Relaxed structures: Sr3InO

Biaxial strain was applied to Sr3InO in the (001) plane. Positive strain is tensile. Indices refer to the conventional cell of the ordered crystal (Pm-3m). The atoms and the rest of the lattice relaxed, so that the only stress is the imposed one.

Sr3InO (Pm-3m), relaxed in AM05 (VASP):
{"group": "Pm-3m", "cell": {"a": 5.175}, "sites": [["In", "1a", 0, 0, 0], ["O", "1b", 0.5, 0.5, 0.5], ["Sr", "3c", 0, 0.5, 0.5]]}

Sr3InO (Pm-3m), relaxed in revTPSS (VASP):
{"group": "Pm-3m", "cell": {"a": 5.2}, "sites": [["In", "1a", 0, 0, 0], ["O", "1b", 0.5, 0.5, 0.5], ["Sr", "3c", 0, 0.5, 0.5]]}

Sr3InO (Pm-3m), relaxed in HSE03 (our DFT code):
{"group": "Pm-3m", "cell": {"a": 5.216}, "sites": [["In", "1a", 0, 0, 0], ["O", "1b", 0.5, 0.5, 0.5], ["Sr", "3c", 0, 0.5, 0.5]]}

Sr3InO (Pm-3m), relaxed in rev-vdW-DF2 (CP2K):
{"group": "Pm-3m", "cell": {"a": 5.194}, "sites": [["In", "1a", 0, 0, 0], ["O", "1b", 0.5, 0.5, 0.5], ["Sr", "3c", 0, 0.5, 0.5]]}

Sr3InO (Pm-3m), -2% biaxial strain in the (001) plane, relaxed in r2SCAN (our DFT code):
{"group": "P4/mmm", "cell": {"a": 5.097, "c": 5.344}, "sites": [["In", "1a", 0, 0, 0], ["O", "1d", 0.5, 0.5, 0.5], ["Sr", "1c", 0.5, 0.5, 0], ["Sr", "2e", 0, 0.5, 0.5]]}

Sr3InO (Pm-3m), -2% biaxial strain in the (001) plane, relaxed in PBEsol (our DFT code):
{"group": "P4/mmm", "cell": {"a": 5.041, "c": 5.277}, "sites": [["In", "1a", 0, 0, 0], ["O", "1d", 0.5, 0.5, 0.5], ["Sr", "1c", 0.5, 0.5, 0], ["Sr", "2e", 0, 0.5, 0.5]]}

Sr3InO (Pm-3m), -2% biaxial strain in the (001) plane, relaxed in AM05 (VASP):
{"group": "P4/mmm", "cell": {"a": 5.071, "c": 5.31}, "sites": [["In", "1a", 0, 0, 0], ["O", "1d", 0.5, 0.5, 0.5], ["Sr", "1c", 0.5, 0.5, 0], ["Sr", "2e", 0, 0.5, 0.5]]}

Sr3InO (Pm-3m), -2% biaxial strain in the (001) plane, relaxed in BEEF-vdW (VASP):
{"group": "P4/mmm", "cell": {"a": 5.158, "c": 5.4}, "sites": [["In", "1a", 0, 0, 0], ["O", "1d", 0.5, 0.5, 0.5], ["Sr", "1c", 0.5, 0.5, 0], ["Sr", "2e", 0, 0.5, 0.5]]}

Sr3InO (Pm-3m), -2% biaxial strain in the (001) plane, relaxed in revTPSS (VASP):
{"group": "P4/mmm", "cell": {"a": 5.096, "c": 5.34}, "sites": [["In", "1a", 0, 0, 0], ["O", "1d", 0.5, 0.5, 0.5], ["Sr", "1c", 0.5, 0.5, 0], ["Sr", "2e", 0, 0.5, 0.5]]}

Sr3InO (Pm-3m), -2% biaxial strain in the (001) plane, relaxed in HSE06 (our DFT code):
{"group": "P4/mmm", "cell": {"a": 5.111, "c": 5.363}, "sites": [["In", "1a", 0, 0, 0], ["O", "1d", 0.5, 0.5, 0.5], ["Sr", "1c", 0.5, 0.5, 0], ["Sr", "2e", 0, 0.5, 0.5]]}

Sr3InO (Pm-3m), -2% biaxial strain in the (001) plane, relaxed in HSE03 (our DFT code):
{"group": "P4/mmm", "cell": {"a": 5.112, "c": 5.358}, "sites": [["In", "1a", 0, 0, 0], ["O", "1d", 0.5, 0.5, 0.5], ["Sr", "1c", 0.5, 0.5, 0], ["Sr", "2e", 0, 0.5, 0.5]]}

Sr3InO (Pm-3m), -2% biaxial strain in the (001) plane, relaxed in rev-vdW-DF2 (CP2K):
{"group": "P4/mmm", "cell": {"a": 5.09, "c": 5.32}, "sites": [["In", "1a", 0, 0, 0], ["O", "1d", 0.5, 0.5, 0.5], ["Sr", "1c", 0.5, 0.5, 0], ["Sr", "2e", 0, 0.5, 0.5]]}

Sr3InO (Pm-3m), -1% biaxial strain in the (001) plane, relaxed in r2SCAN (our DFT code):
{"group": "P4/mmm", "cell": {"a": 5.149, "c": 5.278}, "sites": [["In", "1a", 0, 0, 0], ["O", "1d", 0.5, 0.5, 0.5], ["Sr", "1c", 0.5, 0.5, 0], ["Sr", "2e", 0, 0.5, 0.5]]}

Sr3InO (Pm-3m), -1% biaxial strain in the (001) plane, relaxed in PBEsol (our DFT code):
{"group": "P4/mmm", "cell": {"a": 5.092, "c": 5.213}, "sites": [["In", "1a", 0, 0, 0], ["O", "1d", 0.5, 0.5, 0.5], ["Sr", "1c", 0.5, 0.5, 0], ["Sr", "2e", 0, 0.5, 0.5]]}

Sr3InO (Pm-3m), -1% biaxial strain in the (001) plane, relaxed in AM05 (VASP):
{"group": "P4/mmm", "cell": {"a": 5.123, "c": 5.245}, "sites": [["In", "1a", 0, 0, 0], ["O", "1d", 0.5, 0.5, 0.5], ["Sr", "1c", 0.5, 0.5, 0], ["Sr", "2e", 0, 0.5, 0.5]]}

Sr3InO (Pm-3m), -1% biaxial strain in the (001) plane, relaxed in BEEF-vdW (VASP):
{"group": "P4/mmm", "cell": {"a": 5.21, "c": 5.335}, "sites": [["In", "1a", 0, 0, 0], ["O", "1d", 0.5, 0.5, 0.5], ["Sr", "1c", 0.5, 0.5, 0], ["Sr", "2e", 0, 0.5, 0.5]]}

Sr3InO (Pm-3m), -1% biaxial strain in the (001) plane, relaxed in revTPSS (VASP):
{"group": "P4/mmm", "cell": {"a": 5.148, "c": 5.274}, "sites": [["In", "1a", 0, 0, 0], ["O", "1d", 0.5, 0.5, 0.5], ["Sr", "1c", 0.5, 0.5, 0], ["Sr", "2e", 0, 0.5, 0.5]]}

Sr3InO (Pm-3m), -1% biaxial strain in the (001) plane, relaxed in HSE06 (our DFT code):
{"group": "P4/mmm", "cell": {"a": 5.163, "c": 5.29}, "sites": [["In", "1a", 0, 0, 0], ["O", "1d", 0.5, 0.5, 0.5], ["Sr", "1c", 0.5, 0.5, 0], ["Sr", "2e", 0, 0.5, 0.5]]}

Sr3InO (Pm-3m), -1% biaxial strain in the (001) plane, relaxed in HSE03 (our DFT code):
{"group": "P4/mmm", "cell": {"a": 5.164, "c": 5.287}, "sites": [["In", "1a", 0, 0, 0], ["O", "1d", 0.5, 0.5, 0.5], ["Sr", "1c", 0.5, 0.5, 0], ["Sr", "2e", 0, 0.5, 0.5]]}

Sr3InO (Pm-3m), -1% biaxial strain in the (001) plane, relaxed in rev-vdW-DF2 (CP2K):
{"group": "P4/mmm", "cell": {"a": 5.142, "c": 5.26}, "sites": [["In", "1a", 0, 0, 0], ["O", "1d", 0.5, 0.5, 0.5], ["Sr", "1c", 0.5, 0.5, 0], ["Sr", "2e", 0, 0.5, 0.5]]}

Sr3InO (Pm-3m), +1% biaxial strain in the (001) plane, relaxed in r2SCAN (our DFT code):
{"group": "P4/mmm", "cell": {"a": 5.253, "c": 5.119}, "sites": [["In", "1a", 0, 0, 0], ["O", "1d", 0.5, 0.5, 0.5], ["Sr", "1c", 0.5, 0.5, 0], ["Sr", "2e", 0, 0.5, 0.5]]}

Sr3InO (Pm-3m), +1% biaxial strain in the (001) plane, relaxed in PBEsol (our DFT code):
{"group": "P4/mmm", "cell": {"a": 5.195, "c": 5.072}, "sites": [["In", "1a", 0, 0, 0], ["O", "1d", 0.5, 0.5, 0.5], ["Sr", "1c", 0.5, 0.5, 0], ["Sr", "2e", 0, 0.5, 0.5]]}

Sr3InO (Pm-3m), +1% biaxial strain in the (001) plane, relaxed in AM05 (VASP):
{"group": "P4/mmm", "cell": {"a": 5.226, "c": 5.101}, "sites": [["In", "1a", 0, 0, 0], ["O", "1d", 0.5, 0.5, 0.5], ["Sr", "1c", 0.5, 0.5, 0], ["Sr", "2e", 0, 0.5, 0.5]]}

Sr3InO (Pm-3m), +1% biaxial strain in the (001) plane, relaxed in BEEF-vdW (VASP):
{"group": "P4/mmm", "cell": {"a": 5.316, "c": 5.189}, "sites": [["In", "1a", 0, 0, 0], ["O", "1d", 0.5, 0.5, 0.5], ["Sr", "1c", 0.5, 0.5, 0], ["Sr", "2e", 0, 0.5, 0.5]]}

Sr3InO (Pm-3m), +1% biaxial strain in the (001) plane, relaxed in revTPSS (VASP):
{"group": "P4/mmm", "cell": {"a": 5.252, "c": 5.126}, "sites": [["In", "1a", 0, 0, 0], ["O", "1d", 0.5, 0.5, 0.5], ["Sr", "1c", 0.5, 0.5, 0], ["Sr", "2e", 0, 0.5, 0.5]]}

Sr3InO (Pm-3m), +1% biaxial strain in the (001) plane, relaxed in HSE06 (our DFT code):
{"group": "P4/mmm", "cell": {"a": 5.267, "c": 5.128}, "sites": [["In", "1a", 0, 0, 0], ["O", "1d", 0.5, 0.5, 0.5], ["Sr", "1c", 0.5, 0.5, 0], ["Sr", "2e", 0, 0.5, 0.5]]}

Sr3InO (Pm-3m), +1% biaxial strain in the (001) plane, relaxed in HSE03 (our DFT code):
{"group": "P4/mmm", "cell": {"a": 5.268, "c": 5.14}, "sites": [["In", "1a", 0, 0, 0], ["O", "1d", 0.5, 0.5, 0.5], ["Sr", "1c", 0.5, 0.5, 0], ["Sr", "2e", 0, 0.5, 0.5]]}

Sr3InO (Pm-3m), +1% biaxial strain in the (001) plane, relaxed in rev-vdW-DF2 (CP2K):
{"group": "P4/mmm", "cell": {"a": 5.246, "c": 5.127}, "sites": [["In", "1a", 0, 0, 0], ["O", "1d", 0.5, 0.5, 0.5], ["Sr", "1c", 0.5, 0.5, 0], ["Sr", "2e", 0, 0.5, 0.5]]}

Sr3InO (Pm-3m), +2% biaxial strain in the (001) plane, relaxed in r2SCAN (our DFT code):
{"group": "P4/mmm", "cell": {"a": 5.305, "c": 5.046}, "sites": [["In", "1a", 0, 0, 0], ["O", "1d", 0.5, 0.5, 0.5], ["Sr", "1c", 0.5, 0.5, 0], ["Sr", "2e", 0, 0.5, 0.5]]}

Sr3InO (Pm-3m), +2% biaxial strain in the (001) plane, relaxed in PBEsol (our DFT code):
{"group": "P4/mmm", "cell": {"a": 5.247, "c": 5.005}, "sites": [["In", "1a", 0, 0, 0], ["O", "1d", 0.5, 0.5, 0.5], ["Sr", "1c", 0.5, 0.5, 0], ["Sr", "2e", 0, 0.5, 0.5]]}

Sr3InO (Pm-3m), +2% biaxial strain in the (001) plane, relaxed in AM05 (VASP):
{"group": "P4/mmm", "cell": {"a": 5.278, "c": 5.033}, "sites": [["In", "1a", 0, 0, 0], ["O", "1d", 0.5, 0.5, 0.5], ["Sr", "1c", 0.5, 0.5, 0], ["Sr", "2e", 0, 0.5, 0.5]]}

Sr3InO (Pm-3m), +2% biaxial strain in the (001) plane, relaxed in BEEF-vdW (VASP):
{"group": "P4/mmm", "cell": {"a": 5.368, "c": 5.119}, "sites": [["In", "1a", 0, 0, 0], ["O", "1d", 0.5, 0.5, 0.5], ["Sr", "1c", 0.5, 0.5, 0], ["Sr", "2e", 0, 0.5, 0.5]]}

Sr3InO (Pm-3m), +2% biaxial strain in the (001) plane, relaxed in revTPSS (VASP):
{"group": "P4/mmm", "cell": {"a": 5.304, "c": 5.06}, "sites": [["In", "1a", 0, 0, 0], ["O", "1d", 0.5, 0.5, 0.5], ["Sr", "1c", 0.5, 0.5, 0], ["Sr", "2e", 0, 0.5, 0.5]]}

Sr3InO (Pm-3m), +2% biaxial strain in the (001) plane, relaxed in HSE06 (our DFT code):
{"group": "P4/mmm", "cell": {"a": 5.319, "c": 5.035}, "sites": [["In", "1a", 0, 0, 0], ["O", "1d", 0.5, 0.5, 0.5], ["Sr", "1c", 0.5, 0.5, 0], ["Sr", "2e", 0, 0.5, 0.5]]}

Sr3InO (Pm-3m), +2% biaxial strain in the (001) plane, relaxed in HSE03 (our DFT code):
{"group": "P4/mmm", "cell": {"a": 5.32, "c": 5.061}, "sites": [["In", "1a", 0, 0, 0], ["O", "1d", 0.5, 0.5, 0.5], ["Sr", "1c", 0.5, 0.5, 0], ["Sr", "2e", 0, 0.5, 0.5]]}

Sr3InO (Pm-3m), +2% biaxial strain in the (001) plane, relaxed in rev-vdW-DF2 (CP2K):
{"group": "P4/mmm", "cell": {"a": 5.298, "c": 5.063}, "sites": [["In", "1a", 0, 0, 0], ["O", "1d", 0.5, 0.5, 0.5], ["Sr", "1c", 0.5, 0.5, 0], ["Sr", "2e", 0, 0.5, 0.5]]}

Sr3InO (Pm-3m), +2% biaxial strain in the (001) plane, other dimensions held, relaxed in r2SCAN (our DFT code):
{"group": "P4/mmm", "cell": {"a": 5.305, "c": 5.201}, "sites": [["In", "1a", 0, 0, 0], ["O", "1d", 0.5, 0.5, 0.5], ["Sr", "1c", 0.5, 0.5, 0], ["Sr", "2e", 0, 0.5, 0.5]]}

Sr3InO (Pm-3m), +2% biaxial strain in the (001) plane, other dimensions held, relaxed in PBEsol (our DFT code):
{"group": "P4/mmm", "cell": {"a": 5.247, "c": 5.144}, "sites": [["In", "1a", 0, 0, 0], ["O", "1d", 0.5, 0.5, 0.5], ["Sr", "1c", 0.5, 0.5, 0], ["Sr", "2e", 0, 0.5, 0.5]]}

Sr3InO (Pm-3m), +2% biaxial strain in the (001) plane, other dimensions held, relaxed in AM05 (VASP):
{"group": "P4/mmm", "cell": {"a": 5.278, "c": 5.175}, "sites": [["In", "1a", 0, 0, 0], ["O", "1d", 0.5, 0.5, 0.5], ["Sr", "1c", 0.5, 0.5, 0], ["Sr", "2e", 0, 0.5, 0.5]]}

Sr3InO (Pm-3m), +2% biaxial strain in the (001) plane, other dimensions held, relaxed in BEEF-vdW (VASP):
{"group": "P4/mmm", "cell": {"a": 5.368, "c": 5.263}, "sites": [["In", "1a", 0, 0, 0], ["O", "1d", 0.5, 0.5, 0.5], ["Sr", "1c", 0.5, 0.5, 0], ["Sr", "2e", 0, 0.5, 0.5]]}

Sr3InO (Pm-3m), +2% biaxial strain in the (001) plane, other dimensions held, relaxed in HSE06 (our DFT code):
{"group": "P4/mmm", "cell": {"a": 5.319, "c": 5.215}, "sites": [["In", "1a", 0, 0, 0], ["O", "1d", 0.5, 0.5, 0.5], ["Sr", "1c", 0.5, 0.5, 0], ["Sr", "2e", 0, 0.5, 0.5]]}

Sr3InO (Pm-3m), +2% biaxial strain in the (001) plane, other dimensions held, relaxed in HSE03 (our DFT code):
{"group": "P4/mmm", "cell": {"a": 5.32, "c": 5.216}, "sites": [["In", "1a", 0, 0, 0], ["O", "1d", 0.5, 0.5, 0.5], ["Sr", "1c", 0.5, 0.5, 0], ["Sr", "2e", 0, 0.5, 0.5]]}

Sr3InO (Pm-3m), +2% biaxial strain in the (001) plane, other dimensions held, relaxed in rev-vdW-DF2 (CP2K):
{"group": "P4/mmm", "cell": {"a": 5.298, "c": 5.194}, "sites": [["In", "1a", 0, 0, 0], ["O", "1d", 0.5, 0.5, 0.5], ["Sr", "1c", 0.5, 0.5, 0], ["Sr", "2e", 0, 0.5, 0.5]]}
